Relaxed point defects in YCsTe2 (P63/mmc)

Each is one defect in a periodic cell, named by the atoms that it adds and removes. Nearby atoms may have rearranged, and its site needn't be the most stable one. Unless it was free, the lattice is the bulk crystal's, which may come from another functional.

Te in place of one Y atom (Cs14Te29Y13, charge -2, atomic moments summing to 0.6 μB), loosely relaxed in r2SCAN+rVV10:
56
Lattice="8.9993 7.7936 0 -2.2498 11.6904 0 0 0 17.6951" pbc="T T T"
Te 6.791 19.061 1.523
Te 2.214 6.493 1.613
Te 4.52 10.433 1.653
Te 2.268 14.297 1.652
Te 6.707 14.34 1.662
Te 0.021 2.923 1.761
Te 6.272 6.397 1.811
Te 0.488 10.226 1.809
Cs 6.837 9.102 4.291
Cs -0.034 12.951 4.288
Cs 4.484 12.981 4.342
Cs -0.022 5.37 4.405
Cs 6.728 16.85 4.378
Cs 4.276 5.063 4.452
Cs 2.5 8.932 4.456
Te 0.011 2.602 7.118
Te 6.716 6.489 7.111
Te 0.013 10.359 7.115
Te 4.529 10.385 7.147
Te 2.235 14.246 7.141
Te 2.232 6.47 7.206
Te 6.728 14.273 7.154
Y 2.249 11.663 8.835
Y 6.766 11.673 8.845
Y 4.485 15.585 8.829
Y 6.748 19.473 8.808
Y 2.252 3.86 8.861
Y -0.023 7.785 8.858
Y 4.506 7.792 8.858
Te 0.01 5.167 10.549
Te 4.509 5.196 10.544
Te 2.233 9.085 10.545
Te 6.766 9.081 10.541
Te -0.002 12.959 10.539
Te 4.503 12.983 10.512
Te 6.731 16.889 10.532
Cs 6.765 14.24 13.248
Cs 2.25 6.499 13.287
Cs -0.087 10.436 13.342
Cs 4.429 10.443 13.265
Cs 2.316 14.337 13.267
Cs -0.001 2.53 13.361
Cs 6.799 6.547 13.357
Te 0.026 5.202 15.929
Te 4.492 5.25 15.932
Te 2.186 9.122 15.905
Te 6.66 9.164 15.949
Te 0.092 13.045 15.942
Te 4.548 13.034 15.95
Te 6.746 16.803 15.937
Y 2.257 3.876 17.62
Y -0.044 7.794 17.614
Y 4.457 7.893 17.569
Y 6.77 11.664 17.635
Y 2.273 11.792 17.565
Y 4.532 15.65 17.613

Cs in place of one Te atom (Cs15Te27Y14, charge +1), relaxed in r2SCAN+rVV10:
56
Lattice="8.9993 7.7936 0 -2.2498 11.6904 0 0 0 17.6951" pbc="T T T"
Y 0.052 7.719 0.045
Y 2.171 11.676 0.048
Y 4.499 15.561 0.05
Y 4.542 7.858 0.055
Cs -0.049 2.728 1.719
Te 2.263 6.362 1.704
Te 6.835 6.528 1.728
Te -0.1 10.381 1.73
Te 4.532 10.422 1.744
Te 6.795 14.148 1.701
Te 2.194 14.295 1.726
Cs 2.246 9.071 4.391
Cs 4.491 13.019 4.447
Cs 4.541 5.177 4.453
Cs 6.72 16.814 4.458
Cs 0.015 5.388 4.623
Cs 6.6 8.992 4.605
Cs 0.144 12.89 4.581
Te -0.003 2.592 7.071
Te 2.292 6.51 7.17
Te 6.741 6.451 7.19
Te 0.002 10.336 7.155
Te 4.463 10.399 7.16
Te 2.276 14.288 7.186
Te 6.726 14.293 7.201
Y 2.266 3.894 8.843
Y 6.737 11.687 8.846
Y 6.751 19.457 8.834
Y 0.02 7.77 8.886
Y 4.508 7.807 8.884
Y 2.23 11.673 8.876
Y 4.499 15.575 8.925
Te 0.023 5.148 10.535
Te 6.779 9.11 10.528
Te -0.036 12.977 10.527
Te 4.495 5.221 10.578
Te 2.257 9.083 10.583
Te 4.474 12.948 10.579
Te 6.789 16.868 10.577
Cs 6.887 6.593 13.204
Cs 6.767 14.106 13.195
Cs 2.077 14.352 13.196
Cs -0.006 2.587 13.273
Cs 2.187 6.496 13.311
Cs 4.53 10.297 13.3
Cs 0.062 10.432 13.302
Te 4.192 13.107 15.825
Te 4.766 5.377 15.858
Te 6.797 16.581 15.851
Te 2.269 9.086 16.041
Te 0.005 5.047 16.149
Te -0.138 13.039 16.148
Te 6.878 9.171 16.174
Y 2.693 4.086 17.408
Y 6.285 11.911 17.419
Y 6.763 18.991 17.412

Cs in place of one Te atom (Cs15Te27Y14, charge +3), relaxed in r2SCAN+rVV10:
56
Lattice="8.9993 7.7936 0 -2.2498 11.6904 0 0 0 17.6951" pbc="T T T"
Y 0.073 7.7 0.026
Y 4.553 7.899 0.034
Y 2.129 11.682 0.032
Y 4.501 15.584 0.067
Te 2.293 6.386 1.692
Te 6.857 6.564 1.683
Te -0.115 10.403 1.694
Te 4.555 10.484 1.689
Te 6.76 14.158 1.676
Te 2.133 14.348 1.683
Cs 0.008 2.615 1.823
Cs 4.555 5.195 4.524
Cs 2.25 9.089 4.465
Cs 4.474 13.039 4.524
Cs 6.72 16.838 4.525
Cs 6.589 9.009 4.649
Cs 0.007 5.382 4.654
Cs 0.155 12.893 4.652
Te -0.006 2.6 7.052
Te 0.001 10.345 7.15
Te 2.29 6.522 7.152
Te 6.741 6.465 7.183
Te 4.457 10.414 7.152
Te 2.278 14.302 7.182
Te 6.723 14.31 7.185
Y 2.262 3.905 8.822
Y 6.736 11.699 8.825
Y 6.751 19.47 8.821
Y 0.02 7.778 8.867
Y 4.506 7.818 8.866
Y 2.227 11.684 8.865
Y 4.499 15.588 8.911
Te 0.02 5.161 10.509
Te 6.775 9.123 10.508
Te -0.037 12.993 10.508
Te 4.489 5.231 10.557
Te 2.256 9.094 10.564
Te 4.476 12.959 10.558
Te 6.792 16.879 10.555
Cs 6.877 6.588 13.097
Cs 6.765 14.138 13.1
Cs 2.108 14.352 13.101
Cs -0.002 2.601 13.165
Cs 2.187 6.512 13.203
Cs 4.519 10.328 13.204
Cs 0.046 10.44 13.203
Te 4.781 5.393 15.86
Te 4.195 13.125 15.857
Te 6.786 16.558 15.861
Te 0.009 5.044 16.145
Te 2.257 9.092 16.052
Te 6.886 9.174 16.148
Te -0.134 13.063 16.138
Y 2.665 4.147 17.356
Y 6.327 11.919 17.363
Y 6.762 19.008 17.366

Cs in place of one Te atom (Cs15Te27Y14, charge +2, atomic moments summing to 0.5 μB), relaxed in r2SCAN+rVV10:
56
Lattice="8.9993 7.7936 0 -2.2498 11.6904 0 0 0 17.6951" pbc="T T T"
Y 0.058 7.714 0.029
Y 4.549 7.883 0.036
Y 2.148 11.689 0.034
Y 4.491 15.58 0.05
Te 2.282 6.383 1.689
Te 6.847 6.556 1.701
Te -0.111 10.399 1.703
Te 4.537 10.46 1.709
Te 6.778 14.159 1.681
Te 2.159 14.325 1.7
Cs 0.002 2.677 1.76
Cs 2.245 9.086 4.421
Cs 4.55 5.195 4.481
Cs 4.481 13.038 4.475
Cs 6.718 16.831 4.483
Cs 0.009 5.392 4.626
Cs 6.595 9.011 4.614
Cs 0.149 12.895 4.611
Te -0.005 2.604 7.051
Te 0.001 10.346 7.143
Te 4.459 10.414 7.145
Te 2.289 6.522 7.151
Te 6.741 6.465 7.178
Te 2.277 14.301 7.176
Te 6.724 14.308 7.183
Y 2.264 3.906 8.822
Y -2.248 11.675 8.818
Y 6.735 11.699 8.825
Y 0.02 7.781 8.867
Y 4.506 7.819 8.864
Y 2.228 11.684 8.862
Y 4.499 15.588 8.91
Te 0.021 5.163 10.511
Te 6.777 9.122 10.508
Te -0.037 12.993 10.508
Te 4.492 5.234 10.56
Te 2.256 9.094 10.566
Te 4.473 12.959 10.561
Te 6.791 16.879 10.559
Cs 6.889 6.597 13.141
Cs 6.765 14.129 13.144
Cs 2.096 14.36 13.141
Cs -0.004 2.601 13.211
Cs 4.523 10.316 13.246
Cs 0.057 10.442 13.246
Cs 2.182 6.512 13.253
Te 4.775 5.396 15.847
Te 4.197 13.12 15.834
Te 6.795 16.573 15.846
Te 2.264 9.095 16.042
Te 0.006 5.048 16.146
Te -0.138 13.055 16.134
Te 6.885 9.181 16.158
Y 2.685 4.123 17.372
Y 6.306 11.921 17.39
Y 6.76 19 17.381

Cs in place of one Y atom (Cs15Te28Y13, charge -2), relaxed in r2SCAN+rVV10:
56
Lattice="8.9993 7.7936 0 -2.2498 11.6904 0 0 0 17.6951" pbc="T T T"
Te 2.245 6.501 1.653
Te 4.561 10.413 1.696
Te 2.233 14.238 1.696
Te 6.708 14.329 1.702
Te 0.028 2.959 1.875
Te 6.419 6.33 1.871
Te 0.307 10.192 1.872
Cs 6.813 9.089 4.323
Cs -0.028 12.939 4.325
Cs 6.727 16.944 4.32
Cs 4.281 5.072 4.44
Cs 0.002 5.442 4.439
Cs 2.472 8.969 4.438
Cs 4.498 12.995 4.376
Te 0.02 2.608 7.124
Te 6.731 6.51 7.124
Te -0.005 10.37 7.127
Te 4.528 10.401 7.147
Te 2.239 14.263 7.147
Te 6.727 14.311 7.146
Te 2.248 6.498 7.211
Y 0.001 0.002 8.842
Y 2.238 11.671 8.828
Y 6.777 11.692 8.828
Y 4.49 15.61 8.828
Y 2.262 3.877 8.859
Y -0.023 7.795 8.858
Y 4.514 7.814 8.858
Te 0.024 5.177 10.543
Te 4.513 5.223 10.541
Te 2.227 9.086 10.54
Te 4.505 12.989 10.473
Te 6.757 9.117 10.56
Te 0.021 12.976 10.562
Te 6.732 16.881 10.56
Cs 4.282 10.517 13.245
Cs 6.751 14.046 13.242
Cs 2.47 14.414 13.245
Cs 2.253 6.493 13.31
Cs 0.026 2.544 13.366
Cs 6.781 6.55 13.36
Cs -0.059 10.399 13.363
Te 6.447 9.296 15.814
Te 0.331 13.158 15.815
Te 6.724 16.528 15.812
Te 0.046 5.162 15.98
Te 4.519 5.251 15.988
Te 2.191 9.075 15.988
Te 4.509 12.986 16.033
Cs 0.002 0.002 17.692
Y 2.263 3.894 17.692
Y -0.018 7.784 17.688
Y 4.501 7.812 17.688
Y 2.251 11.677 17.693
Y 6.773 11.704 17.693
Y 4.487 15.595 17.688

Cs in place of one Y atom (Cs15Te28Y13, charge -1, atomic moments summing to 0.6 μB), relaxed in r2SCAN+rVV10:
56
Lattice="8.9993 7.7936 0 -2.2498 11.6904 0 0 0 17.6951" pbc="T T T"
Y -0.006 7.786 0.007
Y 2.262 11.676 0.004
Y 4.46 15.589 0.035
Te 2.216 6.47 1.671
Te 4.554 10.41 1.699
Te 2.219 14.248 1.71
Te 6.72 14.311 1.711
Te 0.043 2.983 1.84
Te 6.409 6.338 1.872
Te 0.311 10.209 1.865
Cs 6.807 9.1 4.358
Cs -0.025 12.945 4.363
Cs 4.49 12.995 4.402
Cs 6.726 16.941 4.353
Cs 4.294 5.082 4.474
Cs -0.007 5.415 4.49
Cs 2.451 8.979 4.469
Te 0.021 2.607 7.129
Te 6.731 6.513 7.125
Te -0.008 10.369 7.127
Te 2.247 6.497 7.226
Te 4.527 10.403 7.152
Te 2.24 14.262 7.154
Te 6.724 14.313 7.154
Y 0.001 0.002 8.842
Y 2.235 11.67 8.827
Y 6.778 11.691 8.827
Y 4.489 15.614 8.825
Y 2.263 3.873 8.861
Y -0.025 7.797 8.859
Y 4.517 7.818 8.859
Te 0.027 5.175 10.534
Te 4.513 5.226 10.533
Te 2.226 9.085 10.535
Te 4.506 12.99 10.458
Te 6.76 9.118 10.558
Te 0.021 12.972 10.561
Te 6.732 16.882 10.556
Cs 4.303 10.508 13.216
Cs 6.76 14.075 13.195
Cs 2.457 14.405 13.212
Cs 0.027 2.548 13.332
Cs 2.261 6.492 13.284
Cs 6.777 6.543 13.321
Cs -0.055 10.387 13.327
Te 6.442 9.278 15.821
Te 0.342 13.148 15.816
Te 6.709 16.507 15.845
Te 0.034 5.177 15.969
Te 4.532 5.242 15.973
Te 2.201 9.079 15.985
Te 4.537 13.017 16.015
Y 2.291 3.901 17.649
Cs 0.001 0.002 17.692
Y 4.491 7.811 17.683
Y 6.76 11.702 17.677

Y in place of one Te atom (Cs14Te27Y15, charge +1, atomic moments summing to 1.6 μB), relaxed in r2SCAN+rVV10:
56
Lattice="8.9993 7.7936 0 -2.2498 11.6904 0 0 0 17.6951" pbc="T T T"
Y 0.064 7.7 0.026
Y 4.549 7.902 0.038
Y 2.128 11.685 0.064
Y -0.009 2.634 0.776
Te 2.321 6.512 1.741
Te 6.73 6.452 1.738
Te 4.445 10.447 1.744
Te 2.289 14.309 1.737
Te 6.74 14.287 1.707
Te -0.01 10.282 1.781
Cs 0.003 5.218 4.46
Cs 4.496 5.179 4.493
Cs 2.274 9.078 4.493
Cs 6.745 9.097 4.456
Cs 0.006 12.985 4.452
Cs 4.525 13.007 4.477
Cs 6.718 16.854 4.489
Te 0 2.6 7.161
Te 2.263 6.5 7.175
Te 6.736 6.489 7.176
Te -0.007 10.373 7.161
Te 4.49 10.404 7.171
Te 2.26 14.292 7.179
Te 6.742 14.295 7.188
Y 6.745 19.472 8.842
Y 2.26 3.899 8.852
Y 0.013 7.787 8.867
Y 4.501 7.812 8.866
Y 2.237 11.683 8.858
Y 6.745 11.7 8.856
Y 4.5 15.59 8.887
Te 0.02 5.179 10.546
Te 6.765 9.116 10.536
Te -0.024 12.982 10.53
Te 4.506 5.235 10.563
Te 2.253 9.096 10.57
Te 4.467 12.975 10.566
Te 6.783 16.871 10.561
Cs 6.916 6.606 13.193
Cs 6.752 14.125 13.201
Cs 2.069 14.377 13.193
Cs -0.001 2.591 13.276
Cs 2.173 6.501 13.286
Cs 4.543 10.329 13.289
Cs 0.038 10.472 13.292
Te 4.747 5.421 15.841
Te 4.159 13.097 15.83
Te 6.82 16.602 15.851
Te 2.251 9.103 16.023
Te 0.013 5.004 16.201
Te 6.926 9.191 16.234
Te -0.185 13.078 16.245
Y 6.275 11.948 17.517
Y 2.714 4.165 17.558
Y 6.767 18.965 17.619
Y 4.508 15.581 17.692

Y in place of one Te atom (Cs14Te27Y15, charge +3, atomic moments summing to 1.1 μB), loosely relaxed in r2SCAN+rVV10:
56
Lattice="8.9993 7.7936 0 -2.2498 11.6904 0 0 0 17.6951" pbc="T T T"
Y 4.652 15.564 0.004
Y 1.892 11.668 0.135
Y 4.485 7.769 0.172
Y 6.693 19.164 0.154
Y -0.177 3.576 0.37
Te 6.968 13.835 1.488
Te 2.16 6.16 1.656
Te 2.415 14.277 1.731
Te 6.706 6.377 1.828
Te -0.107 10.181 1.83
Te 4.074 10.229 1.983
Cs 6.786 9.099 4.533
Cs -0.001 12.966 4.511
Cs 4.466 5.179 4.567
Cs 4.544 13.004 4.574
Cs 6.698 16.748 4.561
Cs 0.035 5.142 4.684
Cs 2.083 8.903 4.656
Te 6.76 6.494 7.137
Te 4.507 10.383 7.124
Te 0.019 2.581 7.196
Te 2.242 6.443 7.231
Te -0.024 10.382 7.157
Te 2.259 14.279 7.164
Te 6.803 14.265 7.228
Y 4.516 7.808 8.822
Y 2.258 11.689 8.825
Y 6.752 19.448 8.844
Y 2.276 3.873 8.901
Y 0.039 7.796 8.914
Y 6.757 11.689 8.886
Y 4.527 15.584 8.864
Te 4.581 5.239 10.521
Te 2.298 9.141 10.533
Te 6.755 9.096 10.51
Te -0.015 12.946 10.533
Te 0.046 5.188 10.604
Te 4.475 12.995 10.563
Te 6.799 16.858 10.571
Cs -0.029 2.57 13.147
Cs 6.986 6.619 13.096
Cs 2.467 6.653 13.094
Cs 2.036 14.448 13.068
Cs 0.103 10.426 13.22
Cs 4.557 10.4 13.175
Cs 6.739 14.228 13.215
Te 0.45 5.254 15.764
Te 3.965 13.164 15.829
Te 4.985 5.501 15.856
Te 6.848 16.795 15.985
Te 2.368 9.162 16.081
Te -0.337 13.131 16.299
Te 6.883 9.325 16.413
Y 3.002 4.046 17.363
Y 0.144 7.73 17.587
Y 5.579 11.662 17.674

Y in place of one Te atom (Cs14Te27Y15, charge -1), loosely relaxed in r2SCAN+rVV10:
56
Lattice="8.9993 7.7936 0 -2.2498 11.6904 0 0 0 17.6951" pbc="T T T"
Y 0.018 7.715 0.016
Y 4.536 7.872 0.043
Y 2.125 11.693 0.051
Y 0.109 2.586 0.642
Te 2.291 14.287 1.733
Te 6.726 14.319 1.719
Te 6.666 6.446 1.778
Te 2.303 6.535 1.752
Te -0.004 10.278 1.804
Te 4.423 10.441 1.756
Cs 0.005 5.223 4.411
Cs 6.75 9.101 4.396
Cs 0.026 12.967 4.423
Cs 4.512 13.007 4.441
Cs 4.47 5.164 4.456
Cs 2.275 9.068 4.464
Cs 6.705 16.867 4.453
Te 0.004 2.602 7.14
Te -0.009 10.374 7.146
Te 2.251 6.491 7.174
Te 6.734 6.492 7.159
Te 4.49 10.397 7.16
Te 2.259 14.284 7.173
Te 6.74 14.288 7.174
Y 6.746 11.697 8.849
Y 6.746 19.474 8.839
Y 2.263 3.896 8.858
Y 0.006 7.793 8.866
Y 4.499 7.806 8.864
Y 2.236 11.68 8.858
Y 4.498 15.594 8.886
Te 0.017 5.185 10.549
Te 6.761 9.117 10.539
Te -0.02 12.986 10.547
Te 4.51 5.237 10.579
Te 2.253 9.1 10.576
Te 4.47 12.975 10.562
Te 6.777 16.878 10.568
Cs 2.09 14.377 13.241
Cs -0.01 2.597 13.296
Cs 2.162 6.507 13.33
Cs 6.938 6.634 13.253
Cs 4.56 10.299 13.348
Cs 0.049 10.491 13.335
Cs 6.749 14.125 13.26
Te 4.715 5.432 15.794
Te 6.83 16.626 15.813
Te 4.202 13.071 15.856
Te 2.243 9.105 16.033
Te 0.02 5.021 16.187
Te -0.162 13.061 16.206
Te 6.95 9.166 16.259
Y 2.721 4.18 17.579
Y 6.295 11.933 17.581
Y 4.503 15.64 17.67
Y 6.732 18.946 17.68

Y in place of one Te atom (Cs14Te27Y15, charge +2, atomic moments summing to 0.4 μB), relaxed in r2SCAN+rVV10:
56
Lattice="8.9993 7.7936 0 -2.2498 11.6904 0 0 0 17.6951" pbc="T T T"
Y 5.643 11.642 0.034
Y 4.497 7.754 0.143
Y 1.962 11.67 0.11
Y 6.7 19.208 0.129
Y -0.208 3.603 0.394
Te 6.938 13.932 1.516
Te 2.163 6.218 1.67
Te 2.431 14.262 1.742
Te 6.72 6.383 1.814
Te -0.093 10.223 1.806
Te 4.077 10.184 1.994
Cs 4.467 5.185 4.529
Cs 6.799 9.095 4.481
Cs -0.011 12.978 4.459
Cs 4.555 12.984 4.545
Cs 6.701 16.731 4.513
Cs 0.028 5.123 4.626
Cs 2.052 8.888 4.618
Te 6.763 6.487 7.129
Te 4.506 10.373 7.121
Te 0.016 2.581 7.193
Te 2.236 6.442 7.224
Te -0.027 10.382 7.154
Te 2.259 14.28 7.151
Te 6.806 14.267 7.209
Y 4.517 7.8 8.823
Y 2.258 11.688 8.822
Y 6.75 19.446 8.846
Y 2.277 3.873 8.899
Y 0.033 7.796 8.915
Y 6.753 11.691 8.883
Y 4.529 15.579 8.86
Te 4.583 5.228 10.531
Te 2.299 9.137 10.536
Te 6.757 9.097 10.515
Te -0.016 12.949 10.535
Te 0.044 5.185 10.604
Te 4.472 12.991 10.566
Te 6.791 16.863 10.58
Cs 2.471 6.653 13.137
Cs 2.027 14.439 13.132
Cs -0.034 2.581 13.199
Cs 6.978 6.627 13.165
Cs 4.566 10.401 13.223
Cs 0.106 10.424 13.258
Cs 6.734 14.241 13.253
Te 0.401 5.289 15.761
Te 4.039 13.16 15.833
Te 4.926 5.452 15.873
Te 6.845 16.819 15.976
Te 2.365 9.158 16.07
Te -0.284 13.095 16.239
Te 6.869 9.289 16.374
Y 2.931 4.005 17.432
Y 0.128 7.735 17.6
Y 4.657 15.561 17.686

Y in place of one Te atom (Cs14Te27Y15, charge +4, atomic moments summing to 0.7 μB), relaxed in r2SCAN+rVV10:
56
Lattice="8.9993 7.7936 0 -2.2498 11.6904 0 0 0 17.6951" pbc="T T T"
Y 5.54 11.681 0.001
Y 4.636 15.531 0.02
Y 6.661 18.966 0.012
Y -0.139 3.764 0.232
Y 4.482 7.788 0.215
Y 1.875 11.672 0.18
Te 6.979 13.831 1.473
Te 2.123 6.079 1.634
Te 6.728 6.375 1.833
Te -0.169 10.179 1.816
Te 2.403 14.291 1.751
Te 4.052 10.244 2.019
Cs 4.46 5.187 4.593
Cs 6.747 9.088 4.608
Cs 0.053 12.937 4.605
Cs 4.556 13.021 4.61
Cs 6.698 16.736 4.615
Cs 0.02 5.175 4.741
Cs 2.072 8.899 4.686
Te 4.498 10.391 7.129
Te 0.021 2.579 7.188
Te 2.251 6.449 7.244
Te 6.759 6.489 7.154
Te -0.025 10.365 7.167
Te 2.268 14.284 7.179
Te 6.801 14.276 7.234
Y 4.516 7.816 8.82
Y -2.242 11.653 8.842
Y 2.251 11.685 8.818
Y 2.277 3.874 8.896
Y 0.046 7.785 8.922
Y 6.756 11.695 8.88
Y 4.535 15.58 8.869
Te 4.585 5.238 10.5
Te 2.302 9.15 10.524
Te 6.757 9.099 10.496
Te -0.01 12.946 10.522
Te 4.457 12.981 10.548
Te 0.055 5.174 10.605
Te 6.809 16.857 10.563
Cs 6.985 6.602 13.034
Cs 2.51 6.68 13.039
Cs 2.048 14.458 13.024
Cs -0.018 2.551 13.125
Cs 6.713 14.193 13.138
Cs 0.118 10.412 13.181
Cs 4.565 10.401 13.156
Te 0.462 5.336 15.655
Te 3.901 13.168 15.847
Te 5.033 5.565 15.865
Te 6.848 16.663 15.916
Te 2.392 9.184 16.112
Te -0.429 13.165 16.44
Te 6.936 9.357 16.553
Y 3.072 4.052 17.32
Y 0.172 7.743 17.584

Y in place of one Cs atom (Cs13Te28Y15, charge +2), loosely relaxed in r2SCAN+rVV10:
56
Lattice="8.9993 7.7936 0 -2.2498 11.6904 0 0 0 17.6951" pbc="T T T"
Te 0.002 2.599 1.565
Te 2.217 6.471 1.573
Te 6.754 6.564 1.613
Te -0.004 10.432 1.572
Te 4.533 10.38 1.573
Te 6.811 14.246 1.618
Te 2.186 14.257 1.613
Cs 0.053 5.149 4.425
Cs 4.492 5.201 4.424
Cs 2.249 9.091 4.435
Cs 6.765 9.152 4.425
Cs -0.054 12.962 4.426
Cs 4.495 12.976 4.421
Cs 6.763 16.888 4.422
Te 6.758 6.56 7.217
Te 6.803 14.241 7.217
Te 2.177 14.257 7.219
Te 0.001 2.595 7.262
Te 2.234 6.473 7.268
Te -0.014 10.409 7.272
Te 4.519 10.39 7.268
Y 4.499 15.581 8.829
Y -0.003 7.796 8.93
Y 4.501 7.785 8.929
Y 2.257 11.687 8.929
Y 2.231 3.878 8.981
Y 8.993 7.816 8.98
Y 6.775 11.677 8.978
Te 4.536 5.192 10.549
Te 4.486 13.012 10.55
Te 6.731 16.854 10.548
Te 2.255 9.089 10.582
Te 0.006 4.99 10.902
Te 6.92 9.195 10.895
Te -0.181 13.086 10.907
Cs 6.749 6.363 13.252
Cs 2.404 6.559 13.25
Cs -0.017 10.227 13.258
Cs 4.365 10.484 13.25
Cs 2.369 14.352 13.254
Cs 6.628 14.357 13.253
Y 0.004 2.6 13.434
Te 0.011 4.981 15.603
Te 6.938 9.207 15.604
Te -0.179 13.087 15.606
Te 2.254 9.091 15.932
Te 4.535 5.193 15.962
Te 4.493 13.012 15.96
Te 6.74 16.862 15.959
Y 2.246 3.88 17.559
Y -0.007 7.843 17.616
Y 4.467 7.762 17.616
Y 8.992 7.808 17.56
Y 2.294 11.679 17.61
Y 6.77 11.69 17.561
Y 4.506 15.584 17.687

Y in place of one Cs atom (Cs13Te28Y15, charge +1, atomic moments summing to 0.5 μB), loosely relaxed in r2SCAN+rVV10:
56
Lattice="8.9993 7.7936 0 -2.2498 11.6904 0 0 0 17.6951" pbc="T T T"
Y 4.507 15.586 0.005
Te 0.001 2.615 1.607
Te 2.25 6.486 1.584
Te -0.007 10.387 1.625
Te 4.496 10.398 1.598
Te 2.194 14.267 1.639
Te 6.8 14.25 1.633
Te 6.752 6.528 1.663
Cs 0.053 5.173 4.429
Cs 4.474 5.198 4.426
Cs 2.263 9.068 4.433
Cs 6.755 9.148 4.426
Cs -0.052 12.958 4.429
Cs 4.504 12.985 4.427
Cs 6.759 16.856 4.426
Te 6.753 6.517 7.149
Te -0.003 2.602 7.209
Te 2.243 6.465 7.244
Te -0.012 10.36 7.207
Te 4.497 10.393 7.216
Te 6.799 14.233 7.195
Te 2.193 14.262 7.171
Y 4.503 15.573 8.815
Y 2.238 3.861 8.948
Y 0.005 7.778 8.916
Y 4.535 7.797 8.904
Y 8.993 7.8 8.908
Y 2.217 11.695 8.907
Y 6.754 11.656 8.946
Te 4.538 5.181 10.533
Te 4.478 13.003 10.542
Te 6.741 16.857 10.535
Te 2.262 9.084 10.564
Te 6.844 9.111 10.731
Te -0.099 13.001 10.734
Te 0.004 5.014 10.858
Cs 6.772 6.416 13.24
Cs 2.407 6.547 13.24
Cs -0.017 10.286 13.238
Cs 4.488 10.46 13.243
Cs 2.247 14.322 13.245
Cs 6.613 14.35 13.242
Y 0.019 2.842 13.526
Te 0.005 5.091 15.722
Te 6.897 9.161 15.755
Te -0.142 13.046 15.764
Te 4.541 5.198 15.989
Te 2.262 9.096 15.966
Te 4.48 13.007 15.987
Te 6.747 16.87 15.992
Y 2.255 3.886 17.599
Y 0.005 7.83 17.638
Y 4.534 7.799 17.615
Y 8.991 7.815 17.61
Y 2.228 11.702 17.611
Y 6.745 11.681 17.602

One Cs vacancy (Cs31Te64Y32, charge -1), relaxed in r2SCAN+rVV10:
127
Lattice="0 0 17.6951 17.9986 0 0 8.9993 15.5872 0" pbc="T T T"
Y 17.999 0.013 0.011
Y 15.762 3.888 0.01
Y 20.237 3.889 0.011
Te 4.515 2.599 1.71
Te 9 2.595 1.698
Te 13.484 2.599 1.71
Te 17.999 2.597 1.732
Te 6.752 6.496 1.696
Te 11.247 6.496 1.697
Te 15.739 6.505 1.71
Te 20.258 6.506 1.71
Te 9 10.389 1.696
Te 13.502 10.393 1.698
Te 18 10.398 1.687
Te 22.496 10.393 1.698
Te 11.256 14.274 1.711
Te 15.755 14.286 1.688
Te 20.244 14.286 1.686
Te 24.743 14.274 1.71
Cs 2.275 1.284 4.425
Cs 6.76 1.283 4.426
Cs 11.238 1.283 4.426
Cs 15.723 1.283 4.425
Cs 4.511 5.202 4.425
Cs 8.999 5.189 4.425
Cs 13.488 5.201 4.425
Cs 17.998 5.224 4.425
Cs 6.744 9.095 4.426
Cs 11.255 9.095 4.426
Cs 15.757 9.11 4.426
Cs 20.241 9.11 4.426
Cs 8.999 12.977 4.425
Cs 13.518 12.987 4.426
Cs 17.999 12.988 4.426
Cs 22.48 12.988 4.426
Te 4.515 2.6 7.139
Te 13.483 2.599 7.138
Te 17.998 2.596 7.113
Te 15.74 6.506 7.139
Te 20.257 6.507 7.139
Te 11.255 14.273 7.139
Te 24.742 14.273 7.138
Te 9 2.594 7.152
Te 6.752 6.496 7.152
Te 11.247 6.495 7.152
Te 8.999 10.389 7.152
Te 13.502 10.393 7.152
Te 17.998 10.397 7.162
Te 22.495 10.393 7.152
Te 15.755 14.285 7.162
Te 20.243 14.285 7.162
Y 17.998 0.014 8.836
Y 15.761 3.888 8.835
Y 20.235 3.888 8.835
Y 4.476 0.013 8.852
Y 8.999 0.005 8.866
Y 13.523 0.012 8.853
Y 6.746 3.895 8.852
Y 11.252 3.895 8.852
Y 4.497 7.791 8.852
Y 8.999 7.793 8.851
Y 13.501 7.79 8.851
Y 17.998 7.765 8.853
Y 6.75 11.693 8.852
Y 11.248 11.693 8.852
Y 15.743 11.686 8.866
Y 20.253 11.686 8.865
Te 2.22 1.314 10.511
Te 15.777 1.314 10.511
Te 4.495 5.192 10.536
Te 8.999 5.199 10.548
Te 13.504 5.193 10.535
Te 17.998 5.162 10.511
Te 6.753 9.09 10.548
Te 11.246 9.089 10.548
Te 8.998 12.992 10.536
Te 6.732 1.306 10.556
Te 11.267 1.306 10.556
Te 15.75 9.072 10.557
Te 20.247 9.073 10.556
Te 13.483 12.999 10.556
Te 17.999 12.988 10.558
Te 22.514 12.999 10.556
Cs 4.346 2.602 13.268
Cs 8.999 2.605 13.269
Cs 13.653 2.6 13.269
Cs 15.822 6.358 13.268
Cs 20.174 6.359 13.268
Cs 6.74 6.488 13.268
Cs 11.258 6.488 13.269
Cs 8.999 10.4 13.269
Cs 13.491 10.386 13.269
Cs 17.999 10.378 13.269
Cs 22.505 10.386 13.269
Cs 15.737 14.294 13.269
Cs 20.26 14.294 13.269
Cs 11.17 14.418 13.268
Cs 24.828 14.417 13.268
Te 2.222 1.314 16.029
Te 6.732 1.306 15.985
Te 11.266 1.307 15.984
Te 15.778 1.314 16.028
Te 4.497 5.193 16.004
Te 8.999 5.199 15.991
Te 13.502 5.193 16.004
Te 17.999 5.162 16.029
Te 6.753 9.09 15.992
Te 11.246 9.089 15.991
Te 15.75 9.073 15.985
Te 20.246 9.073 15.985
Te 8.999 12.992 16.004
Te 13.484 12.999 15.985
Te 17.999 12.988 15.982
Te 22.514 12.999 15.984
Y 4.476 0.013 17.689
Y 9 0.005 17.678
Y 13.524 0.013 17.687
Y 6.747 3.895 17.69
Y 11.252 3.895 17.69
Y 4.497 7.791 17.69
Y 9 7.793 17.69
Y 13.501 7.791 17.691
Y 17.998 7.765 17.689
Y 6.75 11.693 17.691
Y 11.249 11.693 17.69
Y 15.744 11.687 17.679
Y 20.254 11.687 17.678
